Relaxed surfaces of ZnPMo6 (Pm-3)

Miller indices refer to the conventional cell with roughly a = 4.9 Å. A slab's termination, or an adsorbate's site, needn't be the most stable one. Unless it was free, the lattice is the bulk crystal's, which may come from another functional.

A (211) slab (24 Mo, 4 P and 4 Zn atoms), relaxed in RPBE:
32
Lattice="6.9744 0 0 0 8.5419 0 0 0 21.6371" pbc="T T F"
Mo 4.598 7.909 7.508
Mo 2.535 3.698 7.598
Zn 6.865 2.756 7.671
Mo 1.769 0.577 7.818
Mo 5.099 4.97 7.853
P 0.083 7.1 7.953
Mo 2.723 6.599 8.28
Mo 4.178 2.179 8.39
Mo 0.932 4.959 9.217
Mo 6.017 0.702 9.308
Mo 1.655 2.087 9.79
Mo 5.207 6.35 9.769
Zn 3.455 0.016 9.912
P 3.488 4.281 9.865
Mo 6.16 3.517 10.328
Mo 0.834 7.891 10.375
Mo 4.301 2.178 11.309
Mo 2.653 6.345 11.262
Zn 0.032 5.678 11.726
P 0 1.414 11.772
Mo 1.833 3.607 11.848
Mo 5.255 7.886 11.869
Mo 4.444 4.993 12.329
Mo 2.555 0.735 12.42
Mo 6.283 3.515 13.247
Mo 0.764 7.637 13.357
P 3.404 7.137 13.684
Mo 5.362 0.724 13.784
Mo 1.718 5.118 13.819
Mo 0.952 1.997 14.039
Zn 3.597 2.939 13.966
Mo 5.864 6.327 14.129

A (211) slab with N added as an adsorbate (24 Mo, 1 N, 4 P and 4 Zn atoms), relaxed in RPBE with the first 16 atoms held:
33
Lattice="6.9744 0 0 0 8.5419 0 0 0 21.6371" pbc="T T F"
Mo 2.535 3.698 6.348
Mo 4.598 7.909 6.258
Zn 6.865 2.756 6.421
Mo 1.769 0.577 6.568
Mo 5.099 4.97 6.603
P 0.083 7.1 6.703
Mo 2.723 6.599 7.03
Mo 4.178 2.179 7.14
Mo 0.932 4.959 7.967
Mo 6.017 0.702 8.058
Mo 1.655 2.087 8.54
Mo 5.207 6.35 8.519
P 3.488 4.281 8.615
Zn 3.455 0.016 8.662
Mo 6.16 3.517 9.078
Mo 0.834 7.891 9.125
Mo 2.652 6.354 10.007
Mo 4.308 2.184 10.073
P 6.969 1.428 10.517
Zn 0.027 5.66 10.493
Mo 1.834 3.599 10.625
Mo 5.251 7.886 10.604
Mo 4.439 5.008 11.079
Mo 2.587 0.716 11.163
Mo 0.765 7.706 12.027
Mo 6.268 3.424 12.063
P 3.427 7.133 12.433
Mo 5.259 0.685 12.516
Mo 1.659 5.2 12.65
Zn 3.557 2.949 12.718
Mo 0.996 1.858 12.828
Mo 5.843 6.174 12.958
N 0.005 4.663 13.551

A (211) slab with N added as an adsorbate (24 Mo, 1 N, 4 P and 4 Zn atoms), relaxed in RPBE with the first 16 atoms held:
33
Lattice="6.9744 0 0 0 8.5419 0 0 0 21.6371" pbc="T T F"
Mo 2.535 3.698 6.348
Mo 4.598 7.909 6.258
Zn 6.865 2.756 6.421
Mo 1.769 0.577 6.568
Mo 5.099 4.97 6.603
P 0.083 7.1 6.703
Mo 2.723 6.599 7.03
Mo 4.178 2.179 7.14
Mo 0.932 4.959 7.967
Mo 6.017 0.702 8.058
Mo 1.655 2.087 8.54
Mo 5.207 6.35 8.519
P 3.488 4.281 8.615
Zn 3.455 0.016 8.662
Mo 6.16 3.517 9.078
Mo 0.834 7.891 9.125
Mo 2.646 6.358 10.006
Mo 4.289 2.18 10.069
P 0.002 1.394 10.527
Zn 0.057 5.677 10.501
Mo 1.823 3.576 10.594
Mo 5.23 7.871 10.631
Mo 4.422 5.004 11.053
Mo 2.536 0.704 11.16
Mo 6.261 3.481 11.946
Mo 0.737 7.686 12.142
Mo 5.491 0.75 12.543
P 3.369 7.129 12.452
Zn 3.709 2.908 12.731
Mo 1.757 5.006 12.715
Mo 1.058 2.148 12.913
Mo 5.855 6.305 12.857
N 1.932 3.551 13.922

A (201) slab (48 Mo, 8 P and 8 Zn atoms), relaxed in RPBE:
64
Lattice="4.9317 0 0 0 22.055 0 0 0 23.402" pbc="T T F"
P 2.466 1.147 7.656
Zn 0 8.876 8.044
Mo 2.466 7.473 8.051
Mo 2.466 18.47 8.101
Zn 0 19.882 8.12
Mo 0 0.674 8.323
Mo 0 11.643 8.44
Mo 0 6.092 8.492
Mo 0 17.147 8.484
Mo 1.269 3.271 8.567
Mo 3.663 3.271 8.567
Mo 1.243 14.417 8.576
Mo 3.688 14.417 8.576
Mo 2.466 20.86 8.941
Mo 2.466 9.795 9.003
P 2.466 5.448 9.432
P 2.466 16.498 9.509
Mo 2.466 12.132 9.877
Mo 2.466 1.012 10.162
Mo 1.219 7.744 10.534
Mo 3.712 7.744 10.534
Mo 0 10.443 10.513
Mo 0 21.482 10.482
Mo 0 4.993 10.581
Zn 0 13.201 10.635
Mo 0 16.055 10.594
Mo 1.229 18.805 10.6
Mo 3.703 18.805 10.6
Zn 0 2.154 10.666
Mo 2.466 3.273 11.233
Mo 2.466 14.292 11.207
P 2.466 9.947 11.693
P 2.466 20.93 11.709
Mo 2.466 5.549 12.169
Mo 2.466 16.585 12.195
Zn 0 6.668 12.736
Mo 0 3.829 12.821
Mo 1.229 12.072 12.802
Mo 3.703 12.072 12.802
Mo 0 14.822 12.808
Zn 0 17.676 12.768
Mo 1.219 1.078 12.868
Mo 3.712 1.078 12.868
Mo 0 9.395 12.92
Mo 0 20.434 12.889
Mo 2.466 7.81 13.24
Mo 2.466 18.745 13.525
P 2.466 14.379 13.893
P 2.466 3.374 13.97
Mo 2.466 21.082 14.399
Mo 2.466 10.017 14.461
Mo 1.269 5.551 14.835
Mo 3.663 5.551 14.835
Mo 1.243 16.46 14.826
Mo 3.688 16.46 14.826
Mo 0 2.73 14.91
Mo 0 13.73 14.918
Mo 0 19.234 14.962
Mo 0 8.148 15.079
Zn 0 10.995 15.282
Mo 2.466 12.407 15.301
Mo 2.466 1.349 15.351
Zn 0 22.001 15.358
P 2.466 7.675 15.746

A (201) slab with N added as an adsorbate (96 Mo, 1 N, 16 P and 16 Zn atoms), relaxed in RPBE with the first 70 atoms held:
129
Lattice="9.8633 0 0 0 22.055 0 0 0 23.402" pbc="T T F"
P 2.466 1.147 6.406
P 7.397 1.147 6.406
Mo 2.466 7.473 6.801
Mo 7.397 7.473 6.801
Zn 0 8.876 6.794
Zn 4.932 8.876 6.794
Mo 2.466 18.47 6.851
Mo 7.397 18.47 6.851
Zn 0 19.882 6.87
Zn 4.932 19.882 6.87
Mo 0 0.674 7.074
Mo 4.932 0.674 7.074
Mo 0 6.092 7.242
Mo 4.932 6.092 7.242
Mo 0 11.643 7.19
Mo 4.932 11.643 7.19
Mo 0 17.147 7.234
Mo 4.932 17.147 7.234
Mo 1.269 3.271 7.317
Mo 3.663 3.271 7.317
Mo 6.201 3.271 7.317
Mo 8.594 3.271 7.317
Mo 1.243 14.417 7.326
Mo 3.688 14.417 7.326
Mo 6.175 14.417 7.326
Mo 8.62 14.417 7.326
Mo 2.466 20.86 7.691
Mo 7.397 20.86 7.691
Mo 2.466 9.795 7.753
Mo 7.397 9.795 7.753
P 2.466 5.448 8.182
P 7.397 5.448 8.182
P 2.466 16.498 8.259
P 7.397 16.498 8.259
Mo 2.466 12.132 8.627
Mo 7.397 12.132 8.627
Mo 2.466 1.012 8.912
Mo 7.397 1.012 8.912
Mo 0 21.482 9.232
Mo 4.932 21.482 9.232
Mo 0 4.993 9.331
Mo 4.932 4.993 9.331
Mo 1.219 7.744 9.284
Mo 3.712 7.744 9.284
Mo 6.151 7.744 9.284
Mo 8.644 7.744 9.284
Mo 0 10.443 9.263
Mo 4.932 10.443 9.263
Mo 0 16.055 9.344
Mo 4.932 16.055 9.344
Zn 0 2.154 9.416
Zn 4.932 2.154 9.416
Zn 0 13.201 9.385
Zn 4.932 13.201 9.385
Mo 1.229 18.805 9.35
Mo 3.703 18.805 9.35
Mo 6.16 18.805 9.35
Mo 8.635 18.805 9.35
Mo 2.466 3.273 9.983
Mo 7.397 3.273 9.983
Mo 2.466 14.292 9.957
Mo 7.397 14.292 9.957
P 2.466 9.947 10.443
P 7.397 9.947 10.443
P 2.466 20.93 10.459
P 7.397 20.93 10.459
Mo 2.466 5.549 10.919
Mo 7.397 5.549 10.919
Mo 2.466 16.585 10.945
Mo 7.397 16.585 10.945
Zn 0 6.671 11.485
Zn 4.931 6.668 11.486
Mo 3.702 12.067 11.548
Mo 6.16 12.067 11.548
Zn 0 17.683 11.533
Zn 4.932 17.679 11.515
Mo 1.221 1.082 11.621
Mo 3.714 1.08 11.615
Mo 6.15 1.08 11.616
Mo 8.643 1.082 11.621
Mo 0 3.831 11.572
Mo 4.932 3.832 11.569
Mo 1.229 12.094 11.555
Mo 8.634 12.094 11.556
Mo 0 14.838 11.567
Mo 4.932 14.82 11.558
Mo 0 20.448 11.607
Mo 4.932 20.433 11.637
Mo 0 9.398 11.67
Mo 4.931 9.394 11.671
Mo 2.465 7.807 11.988
Mo 7.398 7.807 11.988
Mo 7.397 18.754 12.25
Mo 2.467 18.754 12.25
P 2.464 3.375 12.732
P 7.399 3.375 12.732
P 2.47 14.401 12.673
P 7.392 14.402 12.673
Mo 2.469 21.079 13.143
Mo 7.396 21.079 13.143
Mo 2.463 10.019 13.211
Mo 7.399 10.019 13.21
Mo 3.659 5.55 13.583
Mo 6.203 5.55 13.584
Mo 1.267 5.553 13.584
Mo 8.595 5.553 13.584
Mo -0.001 13.723 13.645
Mo 1.295 16.528 13.634
Mo 3.717 16.454 13.583
Mo 6.147 16.454 13.584
Mo 8.57 16.528 13.635
Mo 0.001 2.731 13.662
Mo 4.932 2.726 13.653
Mo 4.931 13.715 13.66
Mo 4.934 19.245 13.711
Mo 4.93 8.146 13.832
Mo 9.862 8.152 13.833
Mo 0 19.219 13.803
Zn 4.931 10.986 14.038
Zn 9.862 10.996 14.03
Mo 2.473 12.392 14.048
Mo 7.388 12.393 14.048
Mo 2.465 1.342 14.1
Mo 7.4 1.343 14.1
Zn 0.001 21.996 14.097
Zn 4.933 22.001 14.114
P 2.465 7.677 14.494
P 7.396 7.677 14.494
N 0.001 17.534 14.804

A (201) slab with N added as an adsorbate (96 Mo, 1 N, 16 P and 16 Zn atoms), relaxed in RPBE with the first 70 atoms held:
129
Lattice="9.8633 0 0 0 22.055 0 0 0 23.402" pbc="T T F"
P 2.466 1.147 6.406
P 7.397 1.147 6.406
Mo 2.466 7.473 6.801
Mo 7.397 7.473 6.801
Zn 0 8.876 6.794
Zn 4.932 8.876 6.794
Mo 2.466 18.47 6.851
Mo 7.397 18.47 6.851
Zn 0 19.882 6.87
Zn 4.932 19.882 6.87
Mo 0 0.674 7.074
Mo 4.932 0.674 7.074
Mo 0 6.092 7.242
Mo 4.932 6.092 7.242
Mo 0 11.643 7.19
Mo 4.932 11.643 7.19
Mo 0 17.147 7.234
Mo 4.932 17.147 7.234
Mo 1.269 3.271 7.317
Mo 3.663 3.271 7.317
Mo 6.201 3.271 7.317
Mo 8.594 3.271 7.317
Mo 1.243 14.417 7.326
Mo 3.688 14.417 7.326
Mo 6.175 14.417 7.326
Mo 8.62 14.417 7.326
Mo 2.466 20.86 7.691
Mo 7.397 20.86 7.691
Mo 2.466 9.795 7.753
Mo 7.397 9.795 7.753
P 2.466 5.448 8.182
P 7.397 5.448 8.182
P 2.466 16.498 8.259
P 7.397 16.498 8.259
Mo 2.466 12.132 8.627
Mo 7.397 12.132 8.627
Mo 2.466 1.012 8.912
Mo 7.397 1.012 8.912
Mo 0 21.482 9.232
Mo 4.932 21.482 9.232
Mo 0 4.993 9.331
Mo 4.932 4.993 9.331
Mo 1.219 7.744 9.284
Mo 3.712 7.744 9.284
Mo 6.151 7.744 9.284
Mo 8.644 7.744 9.284
Mo 0 10.443 9.263
Mo 4.932 10.443 9.263
Mo 0 16.055 9.344
Mo 4.932 16.055 9.344
Zn 0 2.154 9.416
Zn 4.932 2.154 9.416
Zn 0 13.201 9.385
Zn 4.932 13.201 9.385
Mo 1.229 18.805 9.35
Mo 3.703 18.805 9.35
Mo 6.16 18.805 9.35
Mo 8.635 18.805 9.35
Mo 2.466 3.273 9.983
Mo 7.397 3.273 9.983
Mo 2.466 14.292 9.957
Mo 7.397 14.292 9.957
P 2.466 9.947 10.443
P 7.397 9.947 10.443
P 2.466 20.93 10.459
P 7.397 20.93 10.459
Mo 2.466 5.549 10.919
Mo 7.397 5.549 10.919
Mo 2.466 16.585 10.945
Mo 7.397 16.585 10.945
Zn 0 6.668 11.485
Zn 4.932 6.667 11.485
Mo 3.704 12.059 11.541
Mo 6.159 12.059 11.541
Zn 0 17.634 11.549
Zn 4.932 17.699 11.501
Mo 1.22 1.078 11.62
Mo 3.714 1.081 11.616
Mo 6.149 1.081 11.616
Mo 8.644 1.078 11.62
Mo 0 3.827 11.572
Mo 4.932 3.83 11.569
Mo 1.226 12.086 11.552
Mo 8.638 12.086 11.552
Mo 0 14.815 11.604
Mo 4.932 14.821 11.579
Mo 0 20.416 11.644
Mo 4.932 20.438 11.639
Mo 0 9.395 11.67
Mo 4.932 9.393 11.672
Mo 2.467 7.811 11.986
Mo 7.397 7.811 11.986
Mo 2.446 18.762 12.268
Mo 7.417 18.762 12.268
P 2.487 14.37 12.577
P 7.376 14.37 12.577
P 2.466 3.37 12.733
P 7.397 3.37 12.733
Mo 2.483 21.087 13.147
Mo 7.38 21.087 13.147
Mo 2.463 10.029 13.214
Mo 7.4 10.029 13.214
Mo 1.27 5.551 13.582
Mo 3.66 5.55 13.584
Mo 6.204 5.55 13.584
Mo 8.593 5.551 13.582
Mo 1.302 16.401 13.642
Mo 8.561 16.401 13.642
Mo 3.729 16.502 13.565
Mo 6.134 16.502 13.565
Mo 0 2.727 13.662
Mo 4.932 2.735 13.656
Mo 4.932 13.748 13.712
Mo 0 19.199 13.695
Mo 4.932 19.244 13.721
Mo 0 8.147 13.826
Mo 4.932 8.142 13.827
Mo 0 13.735 13.863
Zn 0 10.999 14.046
Zn 4.932 11 14.035
Mo 2.477 12.4 14.033
Mo 7.386 12.4 14.033
Mo 2.459 1.34 14.104
Mo 7.404 1.34 14.104
Zn 0 21.981 14.105
Zn 4.932 22.014 14.122
P 2.466 7.68 14.492
P 7.397 7.68 14.492
N 0 15.406 14.832

A (110) slab (18 Mo, 3 P and 3 Zn atoms), relaxed in RPBE with the first 8 atoms held:
24
Lattice="4.9317 0 0 0 6.9744 0 0 0 24.1789" pbc="T T F"
Mo 2.466 0.881 10.795
Mo 0 2.624 10.777
Mo 1.246 5.231 11.658
Mo 3.686 5.231 11.658
Mo 0 0.863 12.539
Mo 2.466 2.606 12.521
P 2.466 0 13.402
Zn 0 3.487 13.402
Mo 0 6.31 7.4
Mo 2.466 4.108 7.505
Mo 1.237 1.745 8.34
Mo 3.695 1.745 8.34
Mo 0 4.419 8.868
Mo 2.466 6.074 8.92
P 2.466 3.521 9.994
Zn 0 6.943 9.976
Mo 2.466 4.468 14.23
Mo 0 6.042 14.359
Mo 1.242 1.761 15.101
Mo 3.69 1.761 15.101
Mo 2.466 6.213 15.937
Mo 0 4.235 16.091
P 2.466 3.613 16.549
Zn 0 6.97 16.895

A (110) slab with N added as an adsorbate (36 Mo, 1 N, 6 P and 6 Zn atoms), relaxed in RPBE with the first 32 atoms held:
49
Lattice="4.9317 6.9744 0 -4.9317 6.9744 0 0 0 24.1789" pbc="T T F"
Zn 0 6.97 6.034
Zn 0 13.945 6.034
P -2.466 3.613 6.38
P 2.466 3.613 6.38
Mo 0 4.235 6.837
Mo 0 11.209 6.837
Mo -2.466 6.213 6.992
Mo 2.466 6.213 6.992
Mo -1.242 1.761 7.828
Mo 1.242 1.761 7.828
Mo -1.242 8.736 7.828
Mo 1.242 8.736 7.828
Mo 0 6.042 8.569
Mo 0 13.016 8.569
Mo -2.466 4.468 8.698
Mo 2.466 4.468 8.698
Zn 0 3.487 9.527
P -2.466 6.974 9.527
P 2.466 6.974 9.527
Zn 0 10.462 9.527
Mo 0 0.863 10.39
Mo 0 7.837 10.39
Mo -2.466 9.581 10.408
Mo 2.466 9.581 10.408
Mo -3.686 5.231 11.271
Mo -1.246 5.231 11.271
Mo 1.246 5.231 11.271
Mo 3.686 5.231 11.271
Mo -2.466 7.855 12.134
Mo 2.466 7.855 12.134
Mo 0 2.624 12.152
Mo 0 9.599 12.152
P -2.451 3.508 12.926
P 2.451 3.508 12.926
Zn 0 6.936 12.947
Zn 0 13.931 12.995
Mo 0 4.417 14.041
Mo -2.463 6.077 14.009
Mo 2.463 6.077 14.009
Mo 0 11.315 13.966
Mo -1.213 8.703 14.591
Mo 1.213 8.704 14.591
Mo -1.268 1.793 14.669
Mo 1.268 1.794 14.669
Mo -2.615 4.144 15.418
Mo 2.615 4.143 15.418
Mo 0.001 6.306 15.521
Mo 0 13.228 15.593
N 0 1.131 16.098

A (110) slab with N added as an adsorbate (36 Mo, 1 N, 6 P and 6 Zn atoms), relaxed in RPBE with the first 32 atoms held:
49
Lattice="4.9317 6.9744 0 -4.9317 6.9744 0 0 0 24.1789" pbc="T T F"
Zn 0 6.97 6.034
Zn 0 13.945 6.034
P -2.466 3.613 6.38
P 2.466 3.613 6.38
Mo 0 4.235 6.837
Mo 0 11.209 6.837
Mo -2.466 6.213 6.992
Mo 2.466 6.213 6.992
Mo -1.242 1.761 7.828
Mo 1.242 1.761 7.828
Mo -1.242 8.736 7.828
Mo 1.242 8.736 7.828
Mo 0 6.042 8.569
Mo 0 13.016 8.569
Mo -2.466 4.468 8.698
Mo 2.466 4.468 8.698
Zn 0 3.487 9.527
P -2.466 6.974 9.527
P 2.466 6.974 9.527
Zn 0 10.462 9.527
Mo 0 0.863 10.39
Mo 0 7.837 10.39
Mo -2.466 9.581 10.408
Mo 2.466 9.581 10.408
Mo -3.686 5.231 11.271
Mo -1.246 5.231 11.271
Mo 1.246 5.231 11.271
Mo 3.686 5.231 11.271
Mo -2.466 7.855 12.134
Mo 2.466 7.855 12.134
Mo 0 2.624 12.152
Mo 0 9.599 12.152
P -2.466 3.504 12.935
P 2.466 3.535 12.946
Zn 0.009 6.927 12.973
Zn -0.009 13.902 12.973
Mo -2.466 5.977 13.936
Mo 2.466 6.085 14.033
Mo 0.018 4.401 14.091
Mo -0.018 11.375 14.091
Mo -3.685 8.719 14.593
Mo -1.247 8.719 14.593
Mo 1.247 8.7 14.604
Mo 3.685 8.7 14.604
Mo -2.466 4.017 15.444
Mo 2.466 4.172 15.425
Mo -0.38 6.417 15.573
Mo 0.38 13.391 15.573
N -2.466 7.189 15.662

A (110) slab (36 Mo, 6 P and 6 Zn atoms), relaxed in RPBE with the first 32 atoms held:
48
Lattice="4.9317 6.9744 0 -4.9317 6.9744 0 0 0 24.1789" pbc="T T F"
Zn 0 6.97 6.034
Zn 0 13.945 6.034
P -2.466 3.613 6.38
P 2.466 3.613 6.38
Mo 0 4.235 6.837
Mo 0 11.209 6.837
Mo -2.466 6.213 6.992
Mo 2.466 6.213 6.992
Mo -1.242 1.761 7.828
Mo 1.242 1.761 7.828
Mo -1.242 8.736 7.828
Mo 1.242 8.736 7.828
Mo 0 6.042 8.569
Mo 0 13.016 8.569
Mo -2.466 4.468 8.698
Mo 2.466 4.468 8.698
Zn 0 3.487 9.527
P -2.466 6.974 9.527
P 2.466 6.974 9.527
Zn 0 10.462 9.527
Mo 0 0.863 10.39
Mo 0 7.837 10.39
Mo -2.466 9.581 10.408
Mo 2.466 9.581 10.408
Mo -3.686 5.231 11.271
Mo -1.246 5.231 11.271
Mo 1.246 5.231 11.271
Mo 3.686 5.231 11.271
Mo -2.466 7.855 12.134
Mo 2.466 7.855 12.134
Mo 0 2.624 12.152
Mo 0 9.599 12.152
P -2.466 3.522 12.933
P 2.466 3.522 12.933
Zn 0 6.945 12.955
Zn 0 13.919 12.954
Mo -2.465 6.076 14.01
Mo 2.465 6.076 14.011
Mo 0 4.423 14.064
Mo 0 11.399 14.062
Mo -3.693 8.721 14.587
Mo -1.24 8.722 14.588
Mo 1.24 8.723 14.588
Mo 3.693 8.72 14.588
Mo -2.471 4.111 15.424
Mo 2.471 4.11 15.424
Mo 0.001 6.307 15.533
Mo 0 13.286 15.533
